Relaxed surfaces of Ti2SiC (P63/mmc)

Miller indices refer to the conventional cell with roughly a = 3.0 Å, c = 12.9 Å. A slab's termination, or an adsorbate's site, needn't be the most stable one. Unless it was free, the lattice is the bulk crystal's, which may come from another functional.

A (10-11) slab (16 C, 16 Si and 32 Ti atoms), relaxed in r2SCAN:
64
Lattice="6.0966 0 0 1.5242 13.0556 0 0 0 25.0416" pbc="T T F"
C 6.086 0.162 7.576
Si 3.262 9.653 7.826
Si 5.885 9.652 7.828
Ti 4.572 7.466 8.106
Ti 1.523 7.6 8.159
Ti 1.482 1.028 8.482
Ti 4.616 1.048 8.502
C 3.033 6.203 8.564
C 6.112 6.192 8.562
Ti 1.52 11.613 8.734
Ti 4.574 11.669 8.85
Ti 1.526 4.931 9.244
Ti 4.571 4.896 9.266
Si 3.015 2.801 9.69
Si 6.131 2.8 9.728
C 3.038 12.574 9.918
C 6.106 12.581 9.922
Si 4.568 9.241 10.066
Si 1.523 9.208 10.254
Ti 3.052 7.017 10.6
Ti 6.093 7.018 10.6
Ti 3.046 0.48 11.061
Ti 6.097 0.456 11.089
C 1.524 5.695 11.209
C 4.572 5.693 11.209
Ti 3.053 11.047 11.403
Ti 6.091 11.049 11.404
Ti 3.044 4.388 11.87
Ti 6.1 4.393 11.881
Si 1.532 2.24 12.38
Si 4.559 2.235 12.394
C 1.524 11.979 12.527
C 4.572 11.997 12.515
Si 6.11 8.685 12.648
Si 3.04 8.681 12.661
Ti 1.529 6.532 13.172
Ti 4.569 6.527 13.161
Ti 3.044 12.929 13.639
Ti 6.102 12.927 13.638
C 3.048 5.225 13.832
C 6.097 5.228 13.832
Ti 1.526 10.44 13.981
Ti 4.572 10.465 13.952
Ti 1.521 3.903 14.442
Ti 4.576 3.903 14.441
Si 3.05 1.712 14.787
Si 6.101 1.679 14.976
C 3.059 11.402 15.124
C 6.088 11.395 15.12
Si 4.539 8.12 15.314
Si 1.558 8.119 15.352
Ti 3.047 5.989 15.798
Ti 6.098 6.025 15.776
Ti 1.523 12.307 16.191
Ti 4.576 12.362 16.308
C 1.54 4.717 16.478
C 4.557 4.728 16.479
Ti 6.053 9.872 16.54
Ti 3.09 9.892 16.56
Ti 3.049 3.32 16.882
Ti 6.097 3.455 16.936
Si 1.311 1.267 17.216
Si 4.784 1.269 17.214
C 4.583 10.759 17.466

A (10-11) slab (8 C, 8 Si and 16 Ti atoms), relaxed in r2SCAN with the first 12 atoms held:
32
Lattice="3.0483 0 0 1.5242 13.0556 0 0 0 24.8261" pbc="T T F"
Ti 3.048 7.053 10.603
Ti 3.048 0.437 11.034
C 1.524 5.727 11.228
Ti 3.048 11.017 11.422
Ti 3.048 4.401 11.853
Si 1.524 2.241 12.305
C 1.524 11.988 12.521
Si 3.048 8.68 12.736
Ti 1.524 6.52 13.189
Ti 3.048 12.958 13.62
C 3.048 5.193 13.813
Ti 1.524 10.484 14.007
C 3.048 0.131 7.57
Si 3.048 9.582 7.936
Ti 1.524 7.482 8.128
Ti 1.524 1.027 8.394
C 3.048 6.164 8.576
Ti 1.524 11.655 8.737
Ti 1.524 4.904 9.285
Si 3.048 2.791 9.747
C 3.048 12.549 9.923
Si 1.524 9.225 10.129
Ti 1.524 3.88 14.424
Si 3.048 1.685 14.902
C 3.048 11.427 15.129
Si 1.524 8.15 15.366
Ti 3.048 5.985 15.775
Ti 1.524 12.412 16.189
C 1.524 4.717 16.472
Ti 3.048 9.931 16.513
Ti 3.049 3.378 16.902
Si 1.524 1.268 17.207

A (10-13) slab (20 C, 20 Si and 40 Ti atoms), relaxed in r2SCAN:
80
Lattice="6.0966 0 0 1.5242 15.04 0 0 0 25.9213" pbc="T T F"
C 1.526 14.774 7.422
Si 4.309 3.097 8.342
Ti 1.528 13.044 8.284
Ti 4.574 13.133 8.264
Si 1.775 3.093 8.352
C 1.508 6.818 8.399
C 4.583 6.81 8.403
Ti 3.064 8.226 8.431
Ti 6.077 8.23 8.431
Ti 1.451 0.505 8.532
Ti 4.651 0.506 8.536
Si 4.556 10.524 8.521
Ti 6.097 5.371 8.648
Ti 3.043 5.394 8.664
Si 1.532 10.239 8.962
C 3.057 13.649 9.539
C 6.091 13.645 9.537
Si 3.052 1.855 10.337
Si 6.098 1.799 10.467
Ti 3.062 11.722 10.489
Ti 6.082 11.716 10.485
Ti 1.518 6.915 10.623
Ti 4.578 6.91 10.622
C 6.099 5.447 10.731
C 3.044 5.469 10.747
Ti 1.521 4.02 10.883
Ti 4.576 4.019 10.882
Si 3.079 9.108 10.883
Si 6.07 9.098 10.906
Ti 1.525 14.176 10.944
Ti 4.574 14.211 10.909
C 1.526 12.262 11.836
C 4.571 12.276 11.838
Si 4.564 0.397 12.746
Ti 1.524 10.332 12.717
Ti 4.573 10.332 12.725
Si 1.534 0.395 12.75
Ti 3.047 5.526 12.862
Ti 6.097 5.519 12.869
C 1.524 4.045 12.961
C 4.572 4.045 12.961
Ti 3.048 2.57 13.052
Ti 6.098 2.563 13.06
Si 1.514 7.695 13.171
Si 4.581 7.693 13.175
Ti 3.048 12.797 13.204
Ti 6.096 12.797 13.196
C 3.047 10.867 14.085
C 6.098 10.853 14.083
Ti 1.527 4.069 15.038
Ti 4.569 4.07 15.039
Ti 6.095 8.919 15.012
Ti 3.048 8.954 14.978
Si 1.493 14.022 15.038
Si 4.6 14.031 15.015
C 3.046 2.642 15.19
C 6.101 2.62 15.174
Ti 1.53 1.174 15.298
Ti 4.567 1.179 15.299
Ti 1.51 11.407 15.432
Ti 4.587 11.414 15.436
Si 3.047 6.29 15.454
Si 6.093 6.234 15.584
C 1.516 9.481 16.383
C 4.578 9.484 16.384
Si 3.041 12.89 16.959
Ti 3.048 2.718 17.273
Ti 6.102 2.695 17.258
Ti 1.597 7.584 17.39
Ti 4.494 7.583 17.385
Si 6.113 12.605 17.4
C 1.54 1.272 17.522
C 4.562 1.279 17.518
Ti 4.592 14.899 17.49
Ti 7.605 14.904 17.49
Si 1.273 4.996 17.569
Si 4.836 4.993 17.579
Ti 3.045 10.085 17.637
Ti 6.095 9.996 17.657
C 3.047 8.355 18.5

A (11-20) slab (14 C, 14 Si and 28 Ti atoms), relaxed in r2SCAN:
56
Lattice="5.2799 0 0 0 12.7859 0 0 0 23.845" pbc="T T F"
C 2.64 0 7.385
Ti 4.268 1.155 7.416
Ti 4.268 5.238 7.416
C 2.64 6.393 7.385
Ti 1.012 7.548 7.416
Ti 1.012 11.631 7.416
Si 0.473 3.196 7.885
Si 4.807 9.589 7.885
Si 3.403 3.196 8.731
Si 1.877 9.589 8.731
C 0 0 8.803
C 0 6.393 8.803
Ti 1.763 1.169 8.854
Ti 1.763 5.223 8.854
Ti 3.517 7.562 8.854
Ti 3.517 11.616 8.854
C 2.64 0 10.4
Ti 4.41 1.182 10.372
Si 0.966 3.196 10.449
Ti 4.41 5.211 10.372
C 2.64 6.393 10.4
Ti 0.87 7.575 10.372
Si 4.314 9.589 10.449
Ti 0.87 11.604 10.372
C 0 0 11.922
Ti 1.763 1.161 11.922
Si 3.59 3.196 11.922
Ti 1.763 5.231 11.922
C 0 6.393 11.922
Ti 3.517 7.554 11.922
Si 1.69 9.589 11.922
Ti 3.517 11.624 11.922
C 2.64 0 13.445
Si 0.966 3.196 13.396
C 2.64 6.393 13.445
Si 4.314 9.589 13.396
Ti 4.41 1.182 13.473
Ti 4.41 5.211 13.473
Ti 0.87 7.575 13.473
Ti 0.87 11.604 13.473
C 0 0 15.042
Ti 1.763 1.169 14.991
Ti 1.763 5.223 14.991
C 0 6.393 15.042
Ti 3.517 7.562 14.991
Ti 3.517 11.616 14.991
Si 3.403 3.196 15.114
Si 1.877 9.589 15.114
Si 0.473 3.196 15.96
Si 4.807 9.589 15.96
Ti 4.268 1.155 16.429
Ti 4.268 5.238 16.429
Ti 1.012 7.548 16.429
Ti 1.012 11.631 16.429
C 2.64 0 16.46
C 2.64 6.393 16.46

A (20-23) slab (18 C, 18 Si and 36 Ti atoms), relaxed in r2SCAN with the first 31 atoms held:
72
Lattice="3.0483 0 0 1.5242 26.7701 0 0 0 26.258" pbc="T T F"
Ti 1.524 3.164 11.101
Si 1.524 21.113 11.133
Ti 3.048 12.292 11.164
C 3.048 24.427 11.238
Si 3.048 0.971 11.343
Ti 1.524 9.792 11.311
Ti 3.048 18.92 11.374
C 1.524 17.539 11.868
Si 1.524 7.338 12.394
Ti 3.048 16.159 12.362
Ti 1.524 25.287 12.425
C 3.048 10.652 12.499
Ti 3.048 5.144 12.635
Si 1.524 13.965 12.604
Ti 3.048 22.786 12.572
C 1.524 3.764 13.129
Ti 3.048 2.383 13.623
Ti 1.524 11.511 13.686
Si 3.048 20.332 13.654
Ti 3.048 9.011 13.833
C 1.524 23.646 13.759
Si 1.524 0.19 13.865
Ti 1.524 18.139 13.896
C 3.048 16.758 14.39
Si 3.048 6.557 14.915
Ti 1.524 15.378 14.884
Ti 3.048 24.506 14.947
C 1.524 9.87 15.02
Si 3.048 13.184 15.125
Ti 1.524 22.005 15.094
Ti 1.524 4.363 15.157
Ti 3.048 0.054 7.457
Si 1.524 8.772 7.614
Ti 3.048 24.391 7.572
Ti 3.048 6.634 7.706
C 1.524 5.261 8.003
Ti 3.048 3.929 8.577
Si 3.048 21.878 8.646
Ti 1.524 13.094 8.721
C 1.524 25.191 8.697
Si 1.524 1.735 8.771
Ti 3.048 10.586 8.806
Ti 1.524 19.709 8.943
C 3.048 18.328 9.261
Si 3.048 8.141 9.85
Ti 1.524 16.981 9.828
Ti 3.048 26.055 9.906
C 1.524 11.466 9.953
Si 3.048 14.763 10.027
Ti 1.524 5.911 10.127
Ti 1.524 23.563 10.06
C 3.048 4.527 10.593
C 3.048 2.995 15.642
Ti 1.524 1.613 16.136
Si 1.524 19.546 16.142
Ti 3.048 10.704 16.259
C 3.048 22.841 16.288
Ti 3.048 17.405 16.397
Si 1.524 26.178 16.393
Ti 1.524 8.271 16.569
C 1.524 16.089 16.985
Si 1.524 5.803 17.347
Si 1.524 12.644 17.277
Ti 3.048 14.736 17.3
C 3.048 9.177 17.383
Ti 3.048 3.619 17.64
Ti 1.524 23.624 17.554
Ti 3.048 21.171 17.661
C 1.524 2.315 18.252
Si 3.048 25.614 18.546
Ti 3.048 0.959 18.557
C 1.524 21.986 18.568
